Relaxed structures: amorphous W51B39N10

A learned potential made each cell by melting and quenching, and DFT then relaxed it at 0 K.

A cell of the glass, with its volume free (B38N10W50), relaxed in r2SCAN:
98
Lattice="10.4091 0 0 0 10.4091 0 0 0 10.4091" pbc="T T T"
B 1.011 0.998 0.135
B 6.928 0.935 0.211
B 3.293 7.425 0.155
W 1.931 5.482 0.269
B 2.52 8.907 0.351
W 6.134 9.267 0.688
B 4.021 4.322 0.943
W 5.193 2.088 1.038
W 0.494 9.339 1.016
B 8.141 10.402 1.025
W 6.444 4.398 1.142
W 9.189 5.32 1.228
W 8.519 8.114 1.26
W 4.857 6.562 1.46
B 0.407 7.04 1.503
W 2.968 0.294 1.558
W 8.214 2.357 1.742
B 7.137 6.388 1.944
B 10.233 3.561 2.045
N 4.978 0.206 2.096
W 0.737 1.547 2.188
B 3.113 5.407 2.174
W 2.495 7.751 2.241
W 2.989 3.335 2.681
B 6.427 7.793 2.744
B 0.11 7.995 2.943
B 7.491 5.067 3.03
W 0.958 5.5 2.973
W 6.676 0.57 3.11
W 9.216 10.276 3.082
B 4.532 7.635 3.398
B 0.9 3.226 3.534
W 6.255 3.293 3.684
W 8.574 6.969 3.734
W 4.213 9.77 3.801
W 1.319 9.675 3.888
W 9.244 4.006 3.992
B 7.348 8.964 3.954
N 4.295 2.486 4.054
B 8.174 2.021 4.177
W 3.63 5.765 4.232
B 3.03 7.991 4.38
W 2.632 1.384 4.76
B 7.27 5.178 4.829
B 6.074 9.876 4.941
W 10.349 1.683 5.04
B 3.691 3.535 4.957
W 1.087 7.105 5.016
N 9.932 10.111 4.983
W 5.92 7.585 5.174
W 1.563 4.256 5.372
B 8.017 8.328 5.388
W 5.363 1.597 5.655
W 7.991 0.223 5.773
B 9.504 7.665 5.812
W 7.695 3.239 6.231
W 5.239 4.598 6.16
W 9.45 5.546 6.199
W 2.741 9.218 6.221
B 10.06 3.421 6.422
B 7.161 5.68 6.568
N 1.067 5.937 6.637
N 4.371 8.015 6.63
B 1.837 0.88 6.764
W 0.106 9.571 6.793
B 3.622 0.645 6.966
W 5.515 9.626 7.096
W 3.319 2.883 7.267
B 6.972 1.418 7.425
W 7.919 7.775 7.446
B 5.774 2.922 7.488
B 3.469 5.171 7.542
W 5.263 6.687 7.722
N 0.892 0.869 7.934
W 9.363 1.854 7.884
W 1.187 4.453 8.026
N 1.745 8.636 7.973
B 1.237 2.212 8.535
W 8.588 4.924 8.538
N 9.368 9.046 8.457
W 2.655 6.961 8.55
W 5.015 1.29 8.735
W 7.707 10.207 8.837
B 6.172 8.487 8.977
W 4.75 4.303 9.211
W 2.388 10.352 9.161
W 7.238 2.721 9.33
N 6.73 4.698 9.513
B 10.349 5.413 9.655
B 9.133 6.759 9.683
B 9.806 8.42 9.669
B 4.813 7.459 9.777
W 6.953 6.674 10.008
B 8.748 1.27 10.207
B 0.328 7.132 10.235
N 3.788 1.035 10.252
W 2.551 2.709 10.271
W 10.197 3.102 10.282

A cell of the glass, with its volume free (B40N10W52), relaxed in r2SCAN:
102
Lattice="10.5002 0 0 0 10.5002 0 0 0 10.5002" pbc="T T T"
W 7.358 0.654 0.085
W 4.662 7.032 0.077
W 0.5 7.443 0.306
W 4.363 1.242 0.47
B 3.052 3.069 0.586
W 9.671 9.7 0.62
W 2.594 9.257 0.782
B 5.037 9.373 0.778
B 9.487 1.565 0.936
W 1.472 1.222 0.996
W 4.851 4.254 1.124
B 1.619 3.698 1.296
B 6.359 7.954 1.258
B 6.228 2.207 1.36
W 8.514 7.239 1.517
B 7.658 9.36 1.476
W 8.09 3.346 1.576
B 2.582 5.164 1.628
N 8.128 5.285 1.659
W 0.238 5.271 1.95
B 3.977 6.102 2.142
B 10.153 0.534 2.316
W 6.209 0.126 2.577
B 5.027 2.19 2.651
W 6.27 5.96 2.697
W 4.647 8.239 2.7
W 1.996 7.124 2.816
B 10.3 7.581 2.77
B 6.919 8.279 2.845
W 3.602 0.374 2.93
W 0.02 2.686 2.908
W 2.908 2.944 2.878
N 2.579 9.062 2.885
B 6.749 2.286 3.148
W 8.719 9.37 3.633
N 9.974 4.552 3.775
B 7.745 0.974 3.923
W 1.156 10.464 3.901
B 9.495 1.011 3.951
W 8.876 6.236 4.023
W 5.254 3.857 4.198
N 2.554 1.459 4.291
W 8.278 3.292 4.401
N 3.209 4.25 4.518
W 4.022 6.256 4.463
B 5.097 9.859 4.509
W 1.28 4.832 4.782
B 6.898 9.958 4.793
B 7.05 5.18 4.9
W 6.469 7.6 4.992
W 3.162 8.727 4.996
W 0.251 7.881 5.159
B 10.001 10.237 5.248
W 6.009 1.402 5.348
B 2.213 6.698 5.606
B 8.613 7.871 5.677
B 5.58 5.617 5.842
W 10.366 1.864 5.941
W 3.389 0.722 5.959
B 8.03 2.026 6.109
B 4.515 2.716 6.146
B 10.342 4.196 6.549
W 3.587 4.572 6.658
B 2.019 7.97 6.748
W 5.675 9.434 6.699
W 6.462 3.763 6.756
W 8.714 5.799 6.787
W 8.369 10.39 6.837
N 1.761 1.46 6.93
W 0.953 9.96 6.92
B 7.525 7.978 7.085
B 3.268 9.227 7.235
W 0.933 6.069 7.349
B 7.012 1.59 7.465
W 5.595 6.68 7.842
W 8.799 3.073 7.871
W 1.357 3.254 7.876
W 9.631 8.298 8.04
W 4.963 1.582 8.125
B 6.717 0.042 8.41
B 10.142 4.66 8.369
N 3.358 3.532 8.464
B 7.034 5.094 8.487
N 3.805 6.215 8.511
B 7.853 6.792 8.509
W 2.414 0.479 8.826
W 2.513 7.923 8.913
B 8.37 9.974 8.991
W 10.017 0.899 9.073
W 4.692 9.596 9.139
N 1.247 6.352 9.33
N 1.258 1.948 9.534
B 0.852 9.412 9.479
B 4.105 3.105 9.67
W 6.487 3.178 9.67
W 2.647 5.006 9.738
W 7.014 8.436 9.727
B 5.92 5.293 9.871
B 8.946 7.302 9.871
B 8.571 2.426 10.035
W 8.624 5.137 10.044
W 0.052 3.427 10.316

A cell of the glass, with its volume free (B38N10W50), relaxed in r2SCAN:
98
Lattice="10.4268 0 0 0 10.4268 0 0 0 10.4268" pbc="T T T"
B 7.983 5.781 0.187
N 1.318 7.401 0.403
B 5.663 8.678 0.422
B 1.411 1.205 0.521
W 6.81 3.754 0.516
N 0.988 4.773 0.457
N 3.975 6.341 0.529
W 5.382 0.622 0.616
N 3.309 3.877 0.809
W 3.297 8.257 0.756
B 8.334 7.219 1.005
W 9.545 4.309 1.134
W 0.821 9.275 1.057
W 7.742 9.293 1.213
W 8.009 1.626 1.415
W 1.637 3.137 1.621
B 9.621 0.123 1.854
N 5.549 4.603 2.031
W 1.201 6.176 2.02
W 2.847 0.553 2.178
W 4.31 2.979 2.271
W 7.39 5.653 2.379
W 4.19 6.184 2.538
N 5.92 7.091 2.587
B 6.591 0.275 2.675
W 5.073 8.945 2.664
B 4.973 0.814 3.009
B 9.631 5.461 3.029
W 9.212 7.916 3.018
B 0.205 9.961 3.123
W 2.063 8.6 3.356
B 7.259 9.192 3.449
B 2.221 2.282 3.53
W 8.134 3.377 3.455
B 6.28 1.883 3.702
W 8.615 0.52 3.779
W 0.246 3.504 3.896
W 5.671 4.281 4.145
W 2.805 4.476 4.162
B 8.501 6.09 4.22
B 2.695 6.648 4.357
B 3.99 7.82 4.364
W 6.576 7.39 4.514
W 4.122 2.012 4.842
W 0.405 6.347 4.819
W 1.819 0.508 4.921
B 8.042 9.02 5.116
W 6.021 10.338 5.054
B 1.982 2.733 5.246
W 10.251 9.055 5.217
B 9.002 2.311 5.31
B 10.166 0.889 5.428
B 8.685 7.33 5.459
B 3.813 10.357 5.734
B 1.129 4.392 5.757
W 6.717 2.408 5.925
W 8.831 4.651 5.989
B 2.304 5.814 5.993
W 4.531 6.171 6.032
W 2.412 8.322 6.028
B 4.852 3.729 6.225
B 6.36 4.61 6.317
N 5.82 7.783 6.373
W 8.457 0.426 6.673
W 0.331 2.536 6.754
B 0.434 7.979 7.036
B 2.785 0.054 7.123
B 8.512 2.749 7.117
W 2.85 3.735 7.202
W 7.107 6.418 7.197
B 6.31 0.291 7.319
W 4.642 9.067 7.406
W 4.494 1.555 7.572
W 0.551 10.23 7.556
W 0.72 5.389 7.704
B 3.016 6.334 7.671
B 2.162 1.635 7.935
B 9.174 6.35 7.879
N 10.287 7.245 8.155
W 5.435 4.199 8.394
N 9.148 9.739 8.434
B 9.362 2.112 8.461
N 6.912 7.687 8.733
W 7.152 1.882 8.776
W 8.575 4.411 8.778
W 1.766 7.799 8.899
W 7.316 9.592 8.989
W 4.901 6.993 9.266
W 0.687 3.151 9.421
B 6.686 5.506 9.542
W 2.59 10.319 9.452
B 4.622 9.312 9.607
B 5.354 2.435 9.696
W 2.874 5.118 9.687
W 3.259 2.382 9.884
W 9.76 0.528 10.04
B 8.888 2.654 10.127
B 7.01 7.486 10.228

A cell of the glass, with its volume free (B40N10W52), relaxed in r2SCAN:
102
Lattice="10.5106 0 0 0 10.5106 0 0 0 10.5106" pbc="T T T"
W 9.092 8.123 0.235
W 7.572 2.276 0.329
N 0.247 9.533 0.251
B 3.186 3.874 0.406
B 5.723 5.48 0.54
N 0.055 6.684 0.724
W 9.062 5.167 0.759
W 10.287 2.556 0.913
B 4.285 0.814 1.038
B 5.895 1.251 1.131
W 1.251 4.854 1.079
B 5.553 8.76 1.124
B 7.031 4.415 1.307
W 3.39 9.274 1.273
W 3.836 6.217 1.426
W 7.402 10.07 1.36
W 2.494 2.052 1.527
W 5.071 3.463 1.633
W 6.883 6.988 1.623
W 0.607 10.3 1.949
B 8.285 3.281 2.194
B 3.07 4.225 2.204
N 0.949 3.165 2.531
B 8.641 6.318 2.819
W 0.346 6.708 2.804
N 2.353 9.551 2.914
B 2.224 5.552 3.029
N 0.124 8.713 2.989
W 9.014 1.175 3.067
W 5.012 1.045 3.162
W 8.665 8.644 3.203
W 9.925 4.091 3.443
B 5.33 6.551 3.357
W 5.662 8.846 3.354
W 7.036 4.839 3.501
W 3.035 7.668 3.548
N 3.089 1.448 3.749
B 5.35 3.136 3.745
B 7.223 10.392 3.764
B 8.043 2.904 4.052
W 4.111 4.888 4.065
B 6.953 7.086 4.13
W 1.23 2.247 4.432
B 7.346 1.347 4.633
W 3.226 10.083 4.748
B 10.347 0.55 4.777
W 9.151 6.418 4.936
N 1.248 0.189 5.113
W 0.608 8.668 5.051
B 8.377 4.259 5.294
W 1.846 6.107 5.362
W 3.842 2.309 5.465
W 4.833 7.371 5.511
W 6.444 3.096 5.649
W 8.585 10.012 5.633
B 2.259 3.881 5.724
W 5.737 10.448 5.654
W 9.187 2.17 6.019
B 2.648 8.201 5.957
N 9.418 8.084 6.083
W 0.03 4.449 6.202
W 6.916 5.903 6.326
W 4.265 4.766 6.694
B 0.026 7.277 6.714
B 4.015 9.119 6.726
W 0.738 0.282 7.121
B 2.132 2.189 7.053
B 1.227 8.432 7.346
B 5.204 2.457 7.413
B 0.484 2.562 7.523
N 7.723 7.307 7.603
B 9.174 0.525 7.663
W 3.704 0.62 7.722
W 6.208 8.682 7.672
B 5.232 6.451 7.81
W 6.972 0.839 7.938
B 3.57 2.948 7.943
W 3.047 7.164 7.922
W 1.85 4.532 8.094
N 10.294 5.207 8.074
W 9.117 8.751 8.097
W 7.116 3.654 8.214
B 4.013 9.091 8.503
B 8.695 2.113 8.619
B 9.132 5.011 8.963
B 10.296 2.38 9.184
W 7.256 6.282 9.213
W 0.531 6.769 9.215
W 4.48 4.788 9.302
W 1.717 9.474 9.312
W 1.866 2.128 9.363
B 7.59 9.658 9.531
W 4.906 2.218 9.711
B 9.112 3.482 9.661
W 9.433 0.314 9.922
B 2.572 5.908 9.924
W 4.84 7.435 9.872
W 5.413 10.176 9.901
B 6.347 4.056 10.234
B 3.163 0.512 10.266
B 2.562 7.618 10.275
B 6.814 8.388 10.386

A cell of the glass, with its volume free (B38N10W50), relaxed in r2SCAN:
98
Lattice="10.3319 0 0 0 10.3319 0 0 0 10.3319" pbc="T T T"
W 6.079 8.973 0.016
N 8.187 9.295 0.114
B 10.148 5.707 0.227
B 1.589 9.741 0.341
W 8.425 7.216 0.399
W 4.031 0.296 0.45
B 8.693 4.75 0.641
W 5.667 2.817 0.693
W 1.08 7.49 0.833
W 0.421 3.63 0.893
B 5.134 7.066 0.936
B 3.361 7.284 0.861
W 7.613 0.72 1.12
B 2.55 4.467 1.181
B 9.631 1.645 1.402
B 4.465 8.523 1.506
W 9.857 9.547 1.57
W 6.75 5.396 1.813
B 2.729 6.034 1.801
W 1.474 1.195 1.898
B 6.557 7.659 1.942
W 2.593 9.213 2.39
B 2.111 3.364 2.522
W 9.974 5.765 2.538
B 6.38 1.659 2.659
W 8.368 3.149 2.726
B 6.076 3.319 2.808
W 5.841 9.736 2.82
N 7.975 9.769 2.755
W 3.969 1.726 2.88
W 4.186 4.375 2.868
B 9.879 1.281 3.126
B 0.492 7.944 3.066
B 0.521 3.793 3.188
N 3.129 6.177 3.256
W 8.44 7.827 3.399
W 5.046 6.953 3.628
N 2.341 0.474 3.734
B 8.147 5.511 3.726
B 5.621 1.182 4.213
B 4.131 8.826 4.177
W 7.943 0.786 4.291
W 0.387 9.871 4.318
W 1.461 2.152 4.59
W 2.037 4.872 4.573
B 0.194 6.573 4.555
W 2.242 7.566 4.622
W 6.597 4.387 4.74
N 8.118 2.862 4.81
W 9.705 4.195 5.072
N 7.37 7.928 5.245
B 4.456 4.8 5.307
W 4.152 2.565 5.406
W 5.927 9.334 5.507
W 3.09 10.09 5.654
B 6.185 1.408 5.752
B 4.151 7.985 5.811
W 8.573 6.42 5.898
N 0.024 2.59 6.003
W 5.858 6.513 6.139
W 9.021 9.036 6.274
B 7.492 0.379 6.422
B 1.102 9.005 6.363
B 2.471 1.721 6.652
W 0.772 6.707 6.761
B 2.669 8.2 6.815
W 0.369 0.87 6.911
W 7.758 2.557 6.896
W 1.432 3.841 6.983
B 7.398 4.904 7.04
W 3.398 5.975 7.003
W 5.307 3.933 7.466
W 5.384 0.768 7.663
B 3.58 2.405 7.826
B 9.31 7.308 7.983
N 9.226 1.648 8.136
W 7.18 7.579 8.17
N 6.294 9.292 8.192
B 1.774 2.049 8.265
W 9.374 5.023 8.267
B 5.365 6.197 8.339
W 2.753 0.025 8.383
B 3.36 4.099 8.408
W 8.003 0.187 8.684
W 0.326 8.975 8.761
B 6.483 2.392 8.865
B 0.631 3.312 8.993
B 0.216 6.801 9.132
W 2.708 7.729 9.053
W 6.98 4.646 9.367
W 1.727 5.191 9.424
N 4.112 9.056 9.432
W 0.403 1.124 9.689
W 8.605 2.694 9.835
B 6.043 0.988 9.879
B 6.079 6.708 9.88
W 2.924 2.682 10.162
W 4.32 5.286 10.184

A cell of the glass, with its volume free (B40N10W52), relaxed in r2SCAN:
102
Lattice="10.5445 0 0 0 10.5445 0 0 0 10.5445" pbc="T T T"
B 7.161 8.83 0.001
W 2.562 0.687 0.507
N 5.611 4.343 0.48
W 7.83 4.416 0.489
W 10.035 1.025 0.758
W 4.62 2.557 0.879
B 9.825 7.541 0.944
W 1.692 3.098 1.135
B 9.146 9.154 1.148
B 9.595 3.213 1.186
W 3.507 8.369 1.23
B 5.757 8.55 1.193
B 2.021 5.386 1.306
W 7.651 7.095 1.446
B 5.339 6.909 1.464
W 0.843 9.171 1.485
B 6.116 1.204 1.584
W 10.292 5.309 1.575
W 7.314 9.979 2.044
B 1.568 6.873 2.058
B 1.131 0.819 2.391
W 7.894 2.349 2.368
B 3.524 3.824 2.446
W 5.868 4.682 2.449
W 4.61 10.514 2.63
W 3.695 6.108 2.695
B 2.456 10.209 2.732
W 0.04 2.749 3.185
W 9.61 10.538 3.218
B 6.259 1.224 3.336
W 2.768 1.922 3.435
W 10.172 7.043 3.531
W 5.387 8.055 3.536
B 9.794 4.764 3.612
W 1.619 4.873 3.647
N 0.219 8.933 3.584
B 7.73 8.056 3.712
W 2.18 8.13 3.853
N 8.025 9.452 3.975
W 7.77 5.699 4.076
B 5.232 5.927 4.307
B 4.862 1.466 4.398
B 8.981 1.832 4.406
B 8.877 3.641 4.494
W 4.232 3.753 4.59
W 6.805 2.734 4.865
W 0.628 0.808 5.081
W 3.44 10.238 5.066
W 6.535 10.352 5.095
B 1.215 6.656 5.152
B 6.091 4.845 5.253
W 3.264 5.953 5.639
W 10.197 5.265 5.698
B 3.981 8.12 5.656
N 1.591 9.89 5.935
W 1.786 3.17 6.029
B 8.461 6.709 6.032
W 6.18 7.146 6.011
W 9.52 2.6 6.43
N 7.984 9.492 6.521
W 4.33 1.787 6.648
B 5.548 3.731 6.673
N 10.039 0.544 6.772
W 1.889 8.138 6.79
B 8.629 0.199 6.892
W 7.646 4.716 6.869
B 8.37 8.155 6.862
B 3.778 4.06 6.989
W 6.959 1.915 7.407
B 5.533 5.434 7.378
W 4.652 9.547 7.396
B 0.149 4.168 7.454
W 1.766 0.586 7.691
W 4.082 7.124 7.904
N 6.067 8.13 7.883
W 1.886 5.289 7.984
W 9.624 6.607 8.026
B 0.807 2.656 8.051
N 0.963 7.394 8.342
B 5.635 0.602 8.481
W 7.311 9.747 8.545
B 3.782 0.692 8.78
W 9.517 1.121 8.763
B 8.29 3.17 8.763
N 5.368 5.859 8.912
W 2.968 2.961 8.981
B 8.422 4.952 8.968
W 6.05 3.961 9.083
W 7.169 6.896 9.18
B 5.012 1.956 9.268
W 2.622 9.184 9.323
B 0.842 0.023 9.727
B 1.052 1.848 9.669
W 10.344 3.804 9.689
N 3.201 7.35 9.942
W 7.233 1.569 10.248
B 1.837 4.788 10.19
B 9.2 6.215 10.301
W 1.047 6.902 10.266
W 3.926 5.447 10.447
B 8.408 10.204 10.389
W 5.134 10.362 10.48
